Relaxed structures: MgLaPtGe2

In MgLaPtGe2, one Pt atom in 5 was replaced by Co or Au. All runs used one cell of 25 atoms, in which the atoms and the lattice relaxed.

MgLaPtGe2 (I-4m2), relaxed in r2SCAN+rVV10:
{"group": "I-4m2", "cell": {"a": 4.24, "c": 11.029}, "sites": [["Ge", "4e", 0, 0, 0.3867], ["La", "2a", 0, 0, 0], ["Mg", "2c", 0, 0.5, 0.25], ["Pt", "2d", 0, 0.5, 0.75]]}

MgLaPtGe2 (I-4m2), relaxed in HSE06:
{"group": "I-4m2", "cell": {"a": 4.248, "c": 11.048}, "sites": [["Ge", "4e", 0, 0, 0.387], ["La", "2a", 0, 0, 0], ["Mg", "2c", 0, 0.5, 0.25], ["Pt", "2d", 0, 0.5, 0.75]]}

MgLaPtGe2 (I-4m2), relaxed in HSE12s:
{"group": "I-4m2", "cell": {"a": 4.249, "c": 11.037}, "sites": [["Ge", "4e", 0, 0, 0.3869], ["La", "2a", 0, 0, 0], ["Mg", "2c", 0, 0.5, 0.25], ["Pt", "2d", 0, 0.5, 0.75]]}

Co substituting for Pt in MgLaPtGe2 (I-4m2), 1 in 5, relaxed in r2SCAN:
{"group": "I-4", "cell": {"a": 9.486, "c": 11.03}, "sites": [["Co", "2c", 0, 0.5, 0.25], ["Ge", "4e", 0, 0, 0.1129], ["Ge", "8g", 0.0938, 0.6872, 0.378], ["Ge", "8g", 0.0974, 0.6991, 0.6081], ["La", "2b", 0, 0, 0.5], ["La", "8g", 0.1024, 0.7021, 0.0004], ["Mg", "2d", 0, 0.5, 0.75], ["Mg", "8g", 0.1038, 0.1941, 0.2513], ["Pt", "8g", 0.1037, 0.1998, 0.7491]]}

Co substituting for Pt in MgLaPtGe2 (I-4m2), 1 in 5, relaxed in PBEsol:
{"group": "I-4", "cell": {"a": 9.39, "c": 10.987}, "sites": [["Co", "2c", 0, 0.5, 0.25], ["Ge", "4e", 0, 0, 0.1123], ["Ge", "8g", 0.094, 0.6876, 0.3791], ["Ge", "8g", 0.0978, 0.6989, 0.6074], ["La", "2b", 0, 0, 0.5], ["La", "8g", 0.1022, 0.7019, 0.0006], ["Mg", "2d", 0, 0.5, 0.75], ["Mg", "8g", 0.1036, 0.1946, 0.2513], ["Pt", "8g", 0.103, 0.2002, 0.7491]]}

Co substituting for Pt in MgLaPtGe2 (I-4m2), 1 in 5, relaxed in r2SCAN+rVV10:
{"group": "I-4", "cell": {"a": 9.45, "c": 10.991}, "sites": [["Co", "2c", 0, 0.5, 0.25], ["Ge", "4e", 0, 0, 0.1128], ["Ge", "8g", 0.0939, 0.6873, 0.3782], ["Ge", "8g", 0.0975, 0.6991, 0.6081], ["La", "2b", 0, 0, 0.5], ["La", "8g", 0.1024, 0.7021, 0.0004], ["Mg", "2d", 0, 0.5, 0.75], ["Mg", "8g", 0.1037, 0.1943, 0.2513], ["Pt", "8g", 0.1036, 0.1999, 0.7491]]}

Co substituting for Pt in MgLaPtGe2 (I-4m2), 1 in 5, relaxed in HSE06:
{"group": "I-4", "cell": {"a": 9.459, "c": 11.019}, "sites": [["Co", "2c", 0, 0.5, 0.25], ["Ge", "4e", 0, 0, 0.1124], ["Ge", "8g", 0.0937, 0.686, 0.3795], ["Ge", "8g", 0.0973, 0.6995, 0.6081], ["La", "2b", 0, 0, 0.5], ["La", "8g", 0.1027, 0.7028, 0.9997], ["Mg", "2d", 0, 0.5, 0.75], ["Mg", "8g", 0.1029, 0.195, 0.2515], ["Pt", "8g", 0.1041, 0.1992, 0.7492]]}

Au substituting for Pt in MgLaPtGe2 (I-4m2), 1 in 5, relaxed in r2SCAN:
{"group": "I-4", "cell": {"a": 9.556, "c": 11.081}, "sites": [["Au", "2c", 0, 0.5, 0.25], ["Ge", "4e", 0, 0, 0.1127], ["Ge", "8g", 0.1002, 0.6992, 0.6145], ["Ge", "8g", 0.1031, 0.7063, 0.3888], ["La", "2b", 0, 0, 0.5], ["La", "8g", 0.0992, 0.6998, 0.9996], ["Mg", "2d", 0, 0.5, 0.75], ["Mg", "8g", 0.1003, 0.1978, 0.2498], ["Pt", "8g", 0.0983, 0.2003, 0.7513]]}

Au substituting for Pt in MgLaPtGe2 (I-4m2), 1 in 5, relaxed in PBEsol:
{"group": "I-4", "cell": {"a": 9.463, "c": 11.033}, "sites": [["Au", "2c", 0, 0.5, 0.25], ["Ge", "4e", 0, 0, 0.1122], ["Ge", "8g", 0.1, 0.6993, 0.6139], ["Ge", "8g", 0.1031, 0.7061, 0.3893], ["La", "2b", 0, 0, 0.5], ["La", "8g", 0.0992, 0.6998, 0.9997], ["Mg", "2d", 0, 0.5, 0.75], ["Mg", "8g", 0.1003, 0.1981, 0.2499], ["Pt", "8g", 0.0986, 0.2002, 0.7513]]}

Au substituting for Pt in MgLaPtGe2 (I-4m2), 1 in 5, relaxed in r2SCAN+rVV10:
{"group": "I-4", "cell": {"a": 9.519, "c": 11.039}, "sites": [["Au", "2c", 0, 0.5, 0.25], ["Ge", "4e", 0, 0, 0.1126], ["Ge", "8g", 0.1001, 0.6993, 0.6144], ["Ge", "8g", 0.1031, 0.7062, 0.3888], ["La", "2b", 0, 0, 0.5], ["La", "8g", 0.0992, 0.6997, 0.9997], ["Mg", "2d", 0, 0.5, 0.75], ["Mg", "8g", 0.1004, 0.1979, 0.2499], ["Pt", "8g", 0.0984, 0.2003, 0.7513]]}

Au substituting for Pt in MgLaPtGe2 (I-4m2), 1 in 5, relaxed in HSE06:
{"group": "I-4", "cell": {"a": 9.541, "c": 11.056}, "sites": [["Au", "2c", 0, 0.5, 0.25], ["Ge", "4e", 0, 0, 0.1124], ["Ge", "8g", 0.1002, 0.6991, 0.6142], ["Ge", "8g", 0.1032, 0.7064, 0.3889], ["La", "2b", 0, 0, 0.5], ["La", "8g", 0.0992, 0.6998, 0.9996], ["Mg", "2d", 0, 0.5, 0.75], ["Mg", "8g", 0.1004, 0.1976, 0.2499], ["Pt", "8g", 0.0983, 0.2003, 0.7512]]}

Au substituting for Pt in MgLaPtGe2 (I-4m2), 1 in 5, relaxed in HSE12s:
{"group": "I-4", "cell": {"a": 9.544, "c": 11.048}, "sites": [["Au", "2c", 0, 0.5, 0.25], ["Ge", "4e", 0, 0, 0.1125], ["Ge", "8g", 0.1003, 0.6991, 0.6143], ["Ge", "8g", 0.1033, 0.7066, 0.3889], ["La", "2b", 0, 0, 0.5], ["La", "8g", 0.0992, 0.6997, 0.9996], ["Mg", "2d", 0, 0.5, 0.75], ["Mg", "8g", 0.1004, 0.1976, 0.2499], ["Pt", "8g", 0.0982, 0.2003, 0.7512]]}
